Relaxed structures: Fm-3m BaF2(110) on R-3m RbYS2(10-14)

4 cells of BaF2(110) on 3 of RbYS2(10-14), with [1-10] along [20-2-1]; the film is strained by +2.7% and −1.4% in the plane and −0.3% along its normal. The learned potential PET-MAD placed the film on the substrate, for up to three pairs of terminations. DFT then relaxed up to 6 Å on each side of the interface, with the rest of the substrate held and the rest of the film rigid, and the same atoms of each slab alone.

The interface (36 Ba, 72 F, 21 Rb, 42 S and 21 Y atoms), relaxed in r2SCAN+rVV10:
192
Lattice="0 8.9362 0 -12.1425 0 0 0 0 51.84" pbc="T T F"
S -10.117 0.532 6.816
S -6.069 0.532 6.816
S -2.022 0.532 6.816
Rb -12.137 6.787 6.775
Rb -8.089 6.787 6.775
Rb -4.042 6.787 6.775
S -10.117 4.167 7.24
S -6.07 4.167 7.24
S -2.022 4.167 7.24
Y -8.095 2.256 7.251
Y -4.048 2.256 7.251
Y 0 2.256 7.251
S -8.094 2.355 9.89
S -4.047 2.355 9.89
S 0 2.355 9.89
Y -10.12 4.265 9.999
Y -6.072 4.265 9.999
Y -2.024 4.265 9.999
Rb -10.117 8.656 9.991
Rb -6.069 8.656 9.991
Rb -2.022 8.656 9.991
S -8.095 6.103 10.212
S -4.048 6.103 10.212
S 0 6.103 10.212
S -10.119 4.202 12.78
S -6.071 4.202 12.78
S -2.024 4.202 12.78
Rb -8.095 1.603 13.003
Rb -4.047 1.603 13.003
Rb 0 1.603 13.003
Y -8.095 6.071 13.003
Y -4.047 6.071 13.003
Y 0 6.071 13.003
S -10.119 7.941 13.227
S -6.071 7.941 13.227
S -2.024 7.941 13.227
S -8.095 6.035 15.767
S -4.047 6.035 15.767
S 0 6.035 15.767
Rb -10.119 3.437 15.991
Rb -6.071 3.437 15.991
Rb -2.024 3.437 15.991
Y -10.119 7.905 15.991
Y -6.071 7.905 15.991
Y -2.024 7.905 15.991
S -8.095 0.838 16.215
S -4.047 0.838 16.215
S 0 0.838 16.215
S -10.119 7.868 18.755
S -6.071 7.868 18.755
S -2.024 7.868 18.755
Y -8.095 0.802 18.979
Y -4.047 0.802 18.979
Y 0 0.802 18.979
Rb -8.095 5.27 18.979
Rb -4.047 5.27 18.979
Rb 0 5.27 18.979
S -10.119 2.671 19.202
S -6.071 2.671 19.202
S -2.024 2.671 19.202
S -8.087 0.758 21.75
S -4.039 0.76 21.728
S -12.13 0.762 21.769
Rb -1.976 7.104 21.923
Y -10.12 2.618 21.988
Y -6.058 2.626 21.951
Y -2.001 2.621 21.965
Rb -10.149 7.103 21.991
Rb -6.057 7.106 21.951
S -8.081 4.496 22.117
S -4.037 4.498 22.131
S -12.127 4.458 22.23
S -6.035 2.646 24.725
S -2.063 2.604 24.735
S -10.047 2.635 24.812
Y -7.995 4.56 24.835
Rb -4.123 0.061 24.898
Y -4.085 4.568 24.851
Rb -8.005 0.049 24.962
Y -0.006 4.468 25.03
S -1.986 6.334 24.994
S -10.113 6.279 25.142
S -6.027 6.403 25.225
Rb -12.043 0.025 25.356
F -7.822 4.392 27.034
F -0.314 4.082 27.243
F -3.926 4.47 27.154
F -1.369 0.042 27.743
F -4.192 0.168 27.747
F -10.439 0.026 27.756
F -7.578 0.106 27.798
Ba -2.661 2.27 27.774
Ba -2.91 6.893 27.8
Ba -9.059 2.25 27.881
Ba -8.919 6.786 27.918
F -9.272 4.514 29.263
Ba -5.871 0.092 29.785
F -4.364 2.417 29.772
Ba -6.03 4.503 29.769
F -1.356 6.616 29.815
F -4.447 6.662 29.841
Ba -12.007 0.015 29.884
F -7.348 2.258 29.869
F -1.295 2.356 29.908
Ba -11.817 4.508 29.909
F -7.289 6.794 29.926
F -10.571 2.153 29.963
F -10.551 6.847 29.951
F -4.43 4.504 31.945
F -1.419 0.024 32.021
F -7.416 0.057 32.001
F -4.362 0.053 31.983
Ba -8.931 2.287 32.029
Ba -2.887 2.299 32.032
F -7.387 4.502 31.997
F -1.356 4.516 32.008
Ba -8.921 6.733 32.034
Ba -2.894 6.716 32.033
F -10.425 0.034 32.061
F -10.427 4.511 32.108
Ba -11.982 0.041 34.193
Ba -5.91 0.041 34.193
F -10.482 2.276 34.193
F -7.411 2.273 34.193
F -4.41 2.276 34.193
F -1.34 2.273 34.193
Ba -11.982 4.509 34.193
Ba -5.91 4.509 34.193
F -10.482 6.744 34.193
F -7.411 6.742 34.193
F -4.41 6.744 34.193
F -1.34 6.742 34.193
F -10.447 0.039 36.362
F -7.446 0.042 36.362
F -4.375 0.039 36.362
F -1.375 0.042 36.362
Ba -8.946 2.275 36.362
Ba -2.875 2.275 36.362
F -10.447 4.508 36.362
F -7.446 4.51 36.362
F -4.375 4.508 36.362
F -1.375 4.51 36.362
Ba -8.946 6.743 36.362
Ba -2.875 6.743 36.362
Ba -11.982 0.041 38.531
Ba -5.91 0.041 38.531
F -10.482 2.276 38.531
F -7.411 2.273 38.531
F -4.41 2.276 38.531
F -1.34 2.273 38.531
Ba -11.982 4.509 38.531
Ba -5.91 4.509 38.531
F -10.482 6.744 38.531
F -7.411 6.742 38.531
F -4.41 6.744 38.531
F -1.34 6.742 38.531
F -10.449 0.038 40.72
F -7.438 0.039 40.721
F -4.378 0.038 40.72
F -1.367 0.039 40.721
Ba -8.946 2.275 40.687
Ba -2.874 2.275 40.687
F -10.449 4.506 40.72
F -7.438 4.507 40.721
F -4.378 4.506 40.72
F -1.367 4.507 40.721
Ba -8.946 6.743 40.687
Ba -2.874 6.743 40.687
F -10.469 2.271 42.879
F -7.422 2.27 42.878
F -4.397 2.271 42.879
F -1.351 2.27 42.878
F -10.469 6.739 42.879
F -7.422 6.738 42.878
F -4.397 6.739 42.879
F -1.351 6.738 42.878
Ba -11.981 0.036 42.951
Ba -5.91 0.036 42.951
Ba -11.981 4.504 42.951
Ba -5.91 4.504 42.951
Ba -8.945 2.266 44.917
Ba -2.874 2.266 44.917
Ba -8.945 6.734 44.917
Ba -2.874 6.734 44.917
F -10.334 0.032 44.989
F -7.557 0.033 44.988
F -4.263 0.032 44.989
F -1.486 0.033 44.988
F -10.334 4.5 44.989
F -7.557 4.501 44.988
F -4.263 4.5 44.989
F -1.486 4.501 44.988

The strained slab of Fm-3m BaF2(110) alone (36 Ba and 72 F atoms), relaxed in r2SCAN+rVV10:
108
Lattice="0 8.9362 0 -12.1425 0 0 0 0 30.72" pbc="T T F"
F -10.286 0.023 6.745
F -7.478 0.023 6.743
F -4.215 0.023 6.745
F -1.407 0.024 6.744
F -10.286 4.491 6.744
F -7.479 4.491 6.744
F -4.214 4.492 6.745
F -1.407 4.491 6.744
Ba -8.882 2.256 6.803
Ba -2.811 2.257 6.803
Ba -8.882 6.725 6.803
Ba -2.811 6.725 6.803
Ba -11.918 0.024 8.786
Ba -5.847 0.024 8.785
F -10.407 2.258 8.85
F -4.336 2.259 8.85
Ba -11.918 4.492 8.785
Ba -5.847 4.492 8.785
F -10.406 6.726 8.85
F -7.359 6.726 8.85
F -4.335 6.726 8.85
F -7.359 2.258 8.85
F -1.288 2.258 8.851
F -1.287 6.726 8.85
F -10.387 0.025 11.012
F -7.38 0.025 11.012
F -4.315 0.026 11.012
F -1.308 0.025 11.013
Ba -8.883 2.26 11.039
Ba -2.813 2.261 11.039
F -10.386 4.494 11.013
F -7.38 4.493 11.012
F -4.315 4.494 11.013
F -1.308 4.494 11.012
Ba -8.884 6.728 11.039
Ba -2.812 6.728 11.039
Ba -11.92 0.027 13.193
Ba -5.848 0.027 13.193
F -10.42 2.262 13.193
F -7.349 2.26 13.193
F -4.348 2.262 13.193
F -1.278 2.26 13.193
Ba -11.92 4.495 13.193
Ba -5.848 4.495 13.193
F -10.42 6.73 13.193
F -7.349 6.728 13.193
F -4.348 6.73 13.193
F -1.278 6.728 13.193
F -10.385 0.026 15.362
F -7.384 0.028 15.362
F -4.314 0.026 15.362
F -1.313 0.028 15.362
Ba -8.884 2.261 15.362
Ba -2.813 2.261 15.362
F -10.385 4.494 15.362
F -7.384 4.496 15.362
F -4.314 4.494 15.362
F -1.313 4.496 15.362
Ba -8.884 6.729 15.362
Ba -2.813 6.729 15.362
Ba -11.92 0.027 17.53
Ba -5.848 0.027 17.53
F -10.42 2.262 17.531
F -7.349 2.26 17.53
F -4.348 2.262 17.531
F -1.278 2.26 17.53
Ba -11.92 4.495 17.53
Ba -5.848 4.495 17.53
F -10.42 6.73 17.531
F -7.349 6.728 17.53
F -4.348 6.73 17.531
F -1.278 6.728 17.53
F -10.387 0.024 19.72
F -7.376 0.025 19.721
F -4.316 0.024 19.72
F -1.305 0.025 19.721
Ba -8.884 2.261 19.687
Ba -2.812 2.261 19.687
F -10.387 4.493 19.72
F -7.376 4.493 19.721
F -4.316 4.493 19.72
F -1.305 4.493 19.721
Ba -8.884 6.729 19.687
Ba -2.812 6.729 19.687
F -10.407 2.257 21.879
F -7.36 2.257 21.878
F -4.336 2.257 21.879
F -1.289 2.257 21.878
F -10.407 6.726 21.879
F -7.36 6.725 21.878
F -4.336 6.726 21.879
F -1.289 6.725 21.878
Ba -11.919 0.023 21.951
Ba -5.848 0.023 21.951
Ba -11.919 4.491 21.951
Ba -5.848 4.491 21.951
Ba -8.883 2.252 23.917
Ba -2.812 2.252 23.917
Ba -8.883 6.721 23.917
Ba -2.812 6.721 23.917
F -10.272 0.018 23.989
F -7.495 0.019 23.988
F -4.201 0.018 23.989
F -1.424 0.019 23.988
F -10.272 4.486 23.989
F -7.495 4.487 23.988
F -4.201 4.486 23.989
F -1.424 4.487 23.988
